Relaxed surfaces of Ba2TeSe (R-3m)

Miller indices refer to the conventional cell with roughly a = 4.8 Å, c = 23.7 Å. A slab's termination, or an adsorbate's site, needn't be the most stable one. Unless it was free, the lattice is the bulk crystal's, which may come from another functional.

A (10-14) slab (10 Ba, 5 Se and 5 Te atoms), relaxed in r2SCAN+rVV10:
20
Lattice="4.8098 0 0 0 9.6419 0 0 0 29.5544" pbc="T T F"
Te 2.405 2.434 7.879
Ba 0 4.963 7.977
Se 2.405 7.273 8.059
Ba 0 9.569 8.086
Ba 2.405 7.351 11.318
Se 0 0.031 11.356
Ba 2.405 2.337 11.395
Te 0 4.837 11.381
Ba 0 0.116 14.702
Se 2.405 2.422 14.777
Te 2.405 7.243 14.777
Ba 0 4.727 14.852
Te 0 0.006 18.174
Ba 2.405 2.506 18.16
Se 0 4.813 18.199
Ba 2.405 7.134 18.237
Ba 0 4.916 21.469
Se 2.405 7.212 21.495
Ba 0 9.522 21.578
Te 2.405 2.409 21.675
